Relaxed point defects in Mg2SnSe4 (P2/m)

Each is one defect in a periodic cell, named by the atoms that it adds and removes. Nearby atoms may have rearranged, and its site needn't be the most stable one. Unless it was free, the lattice is the bulk crystal's, which may come from another functional.

One interstitial Ag atom (AgMg14Se28Sn7), relaxed in r2SCAN with the lattice free:
50
Lattice="-6.6856 0 0.0037 -4.4945 0 -6.3805 0 -27.2023 0" pbc="T T T"
Se -6.663 -7.701 -4.874
Se -6.72 -27.19 -4.787
Se -3.38 -25.271 -4.795
Se -6.74 -23.335 -4.785
Se -3.416 -21.431 -4.791
Se -6.713 -19.472 -4.846
Se -10.032 -17.431 -4.79
Se -6.718 -15.479 -4.801
Se -10.057 -13.53 -4.806
Se -6.713 -11.618 -4.806
Se -10.033 -9.673 -4.824
Se -3.432 -5.762 -4.799
Se -6.759 -3.839 -4.774
Se -3.383 -1.919 -4.797
Mg -5.592 -25.275 -3.194
Mg -8.935 -23.395 -3.192
Mg -5.592 -21.448 -3.194
Ag -8.935 -19.422 -3.192
Mg -5.592 -5.73 -3.194
Mg -8.935 -3.841 -3.192
Mg -5.592 -1.933 -3.194
Mg -8.935 -0.02 -3.192
Se -4.465 -27.19 -1.601
Se -7.805 -25.271 -1.592
Se -4.445 -23.335 -1.603
Se -7.768 -21.431 -1.597
Se -1.153 -17.431 -1.598
Se -4.467 -15.479 -1.587
Se -1.127 -13.53 -1.582
Se -4.471 -11.618 -1.582
Se -1.151 -9.673 -1.564
Se -7.753 -5.762 -1.589
Se -4.426 -3.839 -1.614
Se -7.802 -1.919 -1.591
Se -4.471 -19.472 -1.542
Se -4.522 -7.701 -1.514
Mg -3.345 -25.28 -0.004
Mg -6.688 -23.357 -0.002
Mg -3.345 -21.383 -0.004
Sn -6.688 -19.335 -0.002
Sn -3.345 -17.353 -0.004
Sn -6.688 -15.403 -0.002
Sn -3.345 -13.534 -0.004
Sn -6.688 -11.595 -0.002
Sn -3.345 -9.72 -0.004
Sn -6.688 -7.752 -0.002
Mg -3.345 -5.804 -0.004
Mg -6.688 -3.906 -0.002
Mg -3.345 -1.926 -0.004
Mg -6.688 -0.016 -0.002
